Relaxed structures: I4/mmm NbGa3(001) on P4/nmm LaSF(001)

5 cells of NbGa3(001) on 4 of LaSF(001), with [2-10] along [100]; the film is strained by −4.4% and −4.4% in the plane and +2.0% along its normal. The learned potential PET-MAD placed the film on the substrate, for up to three pairs of terminations. DFT then relaxed up to 6 Å on each side of the interface, with the rest of the substrate held and the rest of the film rigid, and the same atoms of each slab alone.

The interface (24 F, 45 Ga, 24 La, 15 Nb and 24 S atoms), relaxed in r2SCAN+rVV10:
132
Lattice="8.0772 0 0 0 8.0772 0 0 0 46.08" pbc="T T F"
S 2.022 0.001 6.743
S 6.06 0.001 6.743
S 2.022 4.04 6.743
S 6.06 4.04 6.743
La 0.004 2.014 7.638
La 4.043 2.014 7.638
La 0.004 6.053 7.638
La 4.043 6.053 7.638
F 2.022 2.016 9.253
F 6.06 2.016 9.253
F 0.006 4.034 9.255
F 4.044 4.034 9.255
F 2.022 6.054 9.253
F 6.06 6.054 9.253
F 0.006 8.072 9.255
F 4.044 8.072 9.255
La 2.022 4.037 10.859
La 6.06 4.037 10.859
La 2.022 8.076 10.859
La 6.06 8.076 10.859
S 0 2.019 11.683
S 4.039 2.019 11.683
S 0 6.058 11.683
S 4.039 6.058 11.683
S 2.019 0 13.788
S 6.058 0 13.788
S 2.019 4.039 13.788
S 6.058 4.039 13.788
La 0 2.019 14.611
La 4.039 2.019 14.611
La 0 6.058 14.611
La 4.039 6.058 14.611
F 0 0 16.202
F 4.039 0 16.202
F 2.019 2.019 16.202
F 6.058 2.019 16.202
F 0 4.039 16.202
F 4.039 4.039 16.202
F 2.019 6.058 16.202
F 6.058 6.058 16.202
La 2.019 0 17.793
La 6.058 0 17.793
La 2.019 4.039 17.793
La 6.058 4.039 17.793
S 0 2.019 18.615
S 4.039 2.019 18.615
S 0 6.058 18.615
S 4.039 6.058 18.615
S 2.019 0 20.721
S 6.058 0 20.721
S 2.019 4.039 20.721
S 6.058 4.039 20.721
La 4.024 2.012 21.534
La 8.069 2.034 21.534
La 4.046 6.045 21.534
La 0.014 6.066 21.534
F 8.074 0.032 23.11
F 6.026 2.018 23.109
F 6.087 6.061 23.11
F 4.04 8.049 23.11
F 1.961 2.049 23.167
F 4.009 3.983 23.167
F 0.028 4.099 23.167
F 2.076 6.031 23.167
La 2.018 0.002 24.651
La 6.057 0.002 24.743
La 6.056 4.042 24.651
La 2.018 4.041 24.861
S 3.965 1.864 25.555
S 7.915 2.096 25.553
S 4.194 5.988 25.555
S 0.072 6.22 25.554
Ga 1.22 1.618 27.749
Ga 4.438 3.25 27.755
Ga 7.666 4.837 27.755
Ga 2.805 6.468 27.761
Ga 6.052 0.005 27.966
Nb 3.634 0.874 28.18
Nb 6.922 2.423 28.181
Nb 5.183 5.664 28.178
Nb 0.392 7.214 28.181
Nb 2.012 4.042 28.425
Ga 2.013 0.005 30.31
Ga 7.678 0.801 30.336
Ga 5.256 1.631 30.336
Ga 6.052 4.044 30.31
Ga 6.848 6.457 30.336
Ga 4.426 7.286 30.335
Ga 2.828 2.414 30.375
Ga 0.384 3.228 30.377
Ga 3.642 4.859 30.375
Ga 1.197 5.673 30.375
Nb 6.051 0.005 32.6
Ga 3.632 0.818 32.581
Nb 1.21 1.613 32.627
Ga 6.864 2.425 32.582
Nb 4.444 3.241 32.627
Ga 2.013 4.044 32.628
Nb 7.658 4.847 32.627
Ga 5.239 5.663 32.582
Nb 2.817 6.475 32.627
Ga 0.394 7.27 32.581
Ga 2.013 0.005 34.858
Ga 7.666 0.813 34.858
Ga 5.244 1.62 34.858
Ga 2.819 2.428 34.858
Ga 0.398 3.236 34.858
Ga 6.05 4.043 34.858
Ga 3.629 4.851 34.858
Ga 1.204 5.659 34.858
Ga 6.859 6.467 34.858
Ga 4.435 7.274 34.858
Nb 3.629 0.815 36.99
Nb 6.86 2.43 36.99
Nb 2.014 4.045 36.99
Nb 5.244 5.661 36.99
Nb 0.398 7.276 36.99
Ga 6.052 0.006 37.287
Ga 1.206 1.621 37.287
Ga 4.437 3.237 37.287
Ga 7.667 4.852 37.287
Ga 2.821 6.468 37.287
Ga 2.01 0.007 39.462
Ga 7.663 0.819 39.458
Ga 5.24 1.623 39.462
Ga 2.816 2.435 39.458
Ga 0.394 3.238 39.462
Ga 6.047 4.05 39.458
Ga 3.625 4.854 39.462
Ga 1.201 5.666 39.458
Ga 6.856 6.469 39.462
Ga 4.432 7.281 39.458

The strained slab of I4/mmm NbGa3(001) alone (45 Ga and 15 Nb atoms), relaxed in r2SCAN+rVV10:
60
Lattice="8.0772 0 0 0 8.0772 0 0 0 25.6" pbc="T T F"
Ga 6.041 0.011 6.936
Ga 1.194 1.626 6.933
Ga 4.424 3.242 6.936
Ga 7.655 4.857 6.929
Ga 2.81 6.472 6.93
Nb 3.618 0.819 7.556
Nb 6.847 2.434 7.555
Nb 2.001 4.05 7.555
Nb 5.232 5.665 7.555
Nb 0.387 7.28 7.555
Ga 2.002 0.011 9.64
Ga 7.656 0.818 9.64
Ga 5.232 1.626 9.643
Ga 2.809 2.435 9.641
Ga 0.386 3.242 9.64
Ga 6.04 4.049 9.64
Ga 3.617 4.858 9.64
Ga 1.194 5.665 9.64
Ga 6.848 6.472 9.64
Ga 4.425 7.281 9.64
Ga 5.232 5.665 11.849
Nb 6.04 0.011 11.932
Ga 3.617 0.819 11.854
Nb 1.194 1.626 11.931
Ga 6.848 2.434 11.852
Nb 4.425 3.242 11.932
Ga 2.002 4.05 11.853
Nb 7.655 4.857 11.932
Nb 2.809 6.473 11.932
Ga 0.386 7.28 11.853
Ga 2.002 0.01 14.154
Ga 7.654 0.818 14.154
Ga 5.233 1.626 14.154
Ga 2.808 2.433 14.154
Ga 0.386 3.241 14.154
Ga 6.039 4.049 14.154
Ga 3.617 4.857 14.154
Ga 1.193 5.664 14.154
Ga 6.848 6.472 14.154
Ga 4.423 7.28 14.154
Nb 3.618 0.82 16.285
Nb 6.848 2.435 16.285
Nb 2.002 4.051 16.285
Nb 5.233 5.666 16.285
Nb 0.387 7.282 16.285
Ga 6.041 0.011 16.583
Ga 1.194 1.627 16.583
Ga 4.425 3.242 16.583
Ga 7.656 4.858 16.583
Ga 2.81 6.473 16.583
Ga 1.998 0.013 18.757
Ga 7.651 0.825 18.753
Ga 5.229 1.628 18.757
Ga 2.805 2.44 18.753
Ga 0.383 3.243 18.757
Ga 6.036 4.056 18.753
Ga 3.614 4.859 18.757
Ga 1.19 5.671 18.753
Ga 6.845 6.474 18.757
Ga 4.42 7.286 18.753

The interface (24 F, 45 Ga, 24 La, 15 Nb and 24 S atoms), relaxed in r2SCAN+rVV10:
132
Lattice="8.0772 0 0 0 8.0772 0 0 0 46.08" pbc="T T F"
S 2.022 0.001 6.548
S 6.06 0.001 6.548
S 2.022 4.04 6.548
S 6.06 4.04 6.548
La 0.004 2.014 7.443
La 4.043 2.014 7.443
La 0.004 6.053 7.443
La 4.043 6.053 7.443
F 2.022 2.016 9.059
F 6.06 2.016 9.059
F 0.006 4.034 9.061
F 4.044 4.034 9.061
F 2.022 6.054 9.059
F 6.06 6.054 9.059
F 0.006 8.072 9.061
F 4.044 8.072 9.061
La 2.022 4.037 10.665
La 6.06 4.037 10.665
La 2.022 8.076 10.665
La 6.06 8.076 10.665
S 0 2.019 11.488
S 4.039 2.019 11.488
S 0 6.058 11.488
S 4.039 6.058 11.488
S 2.019 0 13.594
S 6.058 0 13.594
S 2.019 4.039 13.594
S 6.058 4.039 13.594
La 0 2.019 14.416
La 4.039 2.019 14.416
La 0 6.058 14.416
La 4.039 6.058 14.416
F 0 0 16.007
F 4.039 0 16.007
F 2.019 2.019 16.007
F 6.058 2.019 16.007
F 0 4.039 16.007
F 4.039 4.039 16.007
F 2.019 6.058 16.007
F 6.058 6.058 16.007
La 2.019 0 17.598
La 6.058 0 17.598
La 2.019 4.039 17.598
La 6.058 4.039 17.598
S 0 2.019 18.421
S 4.039 2.019 18.421
S 0 6.058 18.421
S 4.039 6.058 18.421
S 2.019 0 20.526
S 6.058 0 20.526
S 2.019 4.039 20.526
S 6.058 4.039 20.526
La 0.004 2.019 21.306
La 4.042 6.058 21.306
La 4.04 2.02 21.432
La 0.002 6.058 21.377
F 1.915 2.021 22.928
F 6.174 2.018 22.932
F 4.044 4.15 22.931
F 4.041 7.967 22.93
F 0.005 0.037 22.96
F 0.005 4.002 22.962
F 2.065 6.058 22.963
F 6.029 6.057 22.959
La 2.027 4.046 24.536
La 6.073 4.036 24.534
La 2.022 8.075 24.537
La 6.065 8.072 24.534
S 4.041 2.02 24.998
S 0.007 6.06 25.247
S 0.017 2.016 25.511
S 4.062 6.058 25.513
Ga 4.991 0.46 27.978
Ga 2.55 1.145 27.996
Ga 0.077 2.022 27.993
Ga 5.672 2.9 27.976
Ga 3.238 3.583 27.999
Ga 4.121 6.061 27.996
Ga 0.905 4.462 28.051
Ga 6.555 5.232 28.063
Ga 1.674 6.887 28.068
Ga 7.326 7.658 28.079
Ga 4.115 2.021 30.142
Ga 0.906 0.387 30.214
Ga 7.324 3.655 30.195
Ga 2.48 5.229 30.198
Ga 5.748 6.888 30.214
Nb 0.076 6.059 30.348
Nb 6.56 1.237 30.362
Nb 1.67 2.805 30.374
Nb 4.899 4.465 30.374
Nb 3.33 7.652 30.364
Ga 5.726 2.827 32.548
Ga 4.922 0.411 32.55
Ga 2.506 1.214 32.552
Ga 0.077 2.021 32.563
Ga 3.31 3.63 32.55
Ga 0.887 4.443 32.557
Ga 6.539 5.249 32.559
Ga 4.116 6.059 32.563
Ga 1.693 6.868 32.559
Ga 7.345 7.675 32.56
Nb 0.886 0.405 34.749
Nb 4.117 2.02 34.749
Nb 7.347 3.636 34.749
Nb 2.501 5.251 34.749
Nb 5.732 6.867 34.749
Ga 6.54 1.212 34.922
Ga 1.694 2.828 34.922
Ga 4.924 4.443 34.922
Ga 0.078 6.058 34.922
Ga 3.309 7.674 34.922
Ga 4.925 0.407 37.051
Ga 2.503 1.215 37.051
Ga 0.079 2.022 37.051
Ga 5.734 2.83 37.051
Ga 3.31 3.638 37.051
Ga 0.887 4.445 37.051
Ga 6.541 5.253 37.051
Ga 4.118 6.061 37.051
Ga 1.694 6.869 37.051
Ga 7.349 7.676 37.051
Nb 6.541 1.213 39.114
Nb 1.694 2.829 39.114
Nb 4.925 4.444 39.114
Nb 0.079 6.059 39.114
Nb 3.31 7.675 39.114
Ga 0.888 0.402 39.5
Ga 4.119 2.018 39.5
Ga 7.35 3.633 39.5
Ga 2.504 5.249 39.5
Ga 5.735 6.864 39.5

The strained slab of I4/mmm NbGa3(001) alone (45 Ga and 15 Nb atoms), relaxed in r2SCAN+rVV10:
60
Lattice="8.0772 0 0 0 8.0772 0 0 0 25.6" pbc="T T F"
Ga 4.938 0.403 6.963
Ga 2.514 1.211 6.981
Ga 0.091 2.019 6.963
Ga 5.745 2.826 6.981
Ga 3.322 3.634 6.963
Ga 0.899 4.442 6.981
Ga 6.553 5.25 6.963
Ga 4.13 6.057 6.981
Ga 1.707 6.865 6.963
Ga 7.361 7.673 6.981
Ga 0.899 0.404 9.112
Ga 4.13 2.019 9.112
Ga 7.361 3.634 9.112
Ga 2.514 5.25 9.112
Ga 5.745 6.865 9.112
Nb 6.553 1.211 9.545
Nb 1.707 2.826 9.545
Nb 4.938 4.442 9.545
Nb 0.091 6.057 9.545
Nb 3.322 7.673 9.545
Ga 4.938 0.403 11.689
Ga 2.514 1.211 11.689
Ga 0.091 2.019 11.689
Ga 5.745 2.826 11.689
Ga 3.322 3.634 11.689
Ga 0.899 4.442 11.689
Ga 6.553 5.25 11.689
Ga 4.13 6.057 11.689
Ga 1.707 6.865 11.689
Ga 7.361 7.673 11.689
Nb 0.899 0.403 13.889
Nb 4.13 2.019 13.889
Nb 7.361 3.634 13.889
Nb 2.514 5.249 13.889
Nb 5.745 6.865 13.889
Ga 6.553 1.21 14.061
Ga 1.707 2.826 14.061
Ga 4.938 4.441 14.061
Ga 0.091 6.057 14.061
Ga 3.322 7.672 14.061
Ga 4.938 0.405 16.19
Ga 2.516 1.213 16.191
Ga 0.092 2.021 16.19
Ga 5.747 2.828 16.191
Ga 3.323 3.636 16.19
Ga 0.901 4.444 16.191
Ga 6.554 5.251 16.19
Ga 4.131 6.059 16.191
Ga 1.708 6.867 16.19
Ga 7.362 7.675 16.191
Nb 6.554 1.211 18.254
Nb 1.708 2.827 18.254
Nb 4.939 4.442 18.254
Nb 0.092 6.058 18.254
Nb 3.323 7.673 18.254
Ga 0.902 0.401 18.639
Ga 4.133 2.016 18.639
Ga 7.363 3.632 18.639
Ga 2.517 5.247 18.639
Ga 5.748 6.862 18.639
